Relaxed point defects in PAsB2 (P-4m2)

Each is one defect in a periodic cell, named by the atoms that it adds and removes. Nearby atoms may have rearranged, and its site needn't be the most stable one. Unless it was free, the lattice is the bulk crystal's, which may come from another functional.

One interstitial H atom (As8B16HP8, net moment 1 μB), relaxed in r2SCAN+rVV10 with the lattice free:
33
Lattice="6.5803 0.0369 4.6766 6.5803 -0.037 -4.6766 0 6.6339 -4.6242" pbc="T T T"
B 4.94 3.293 -5.76
B 8.225 3.293 -5.76
P 3.295 3.303 -4.649
P 9.87 3.303 -4.649
P 6.583 3.397 -4.64
P 3.291 6.628 -4.634
P 9.874 6.627 -4.634
H 6.583 0.959 -4.079
B 3.282 4.959 -3.554
B 9.883 4.959 -3.554
B 6.583 5.026 -3.545
B 6.583 1.972 -3.358
As 4.911 1.693 -2.289
As 8.255 1.693 -2.289
As 1.646 4.987 -2.313
As 4.912 4.966 -2.337
As 8.254 4.966 -2.337
As 11.519 4.987 -2.313
B 4.945 -0.004 -1.127
B 8.22 -0.004 -1.127
B 4.914 3.332 -1.07
B 8.251 3.332 -1.07
B 4.903 6.614 -1.119
B 8.262 6.614 -1.119
P 6.583 6.273 -0.213
P 6.583 0.018 -0.007
P 6.583 3.283 0.026
B 6.583 1.649 1.112
B 3.29 1.674 1.118
B 9.875 1.674 1.118
B 6.583 4.907 1.137
As 4.947 1.683 2.354
As 8.218 1.683 2.354
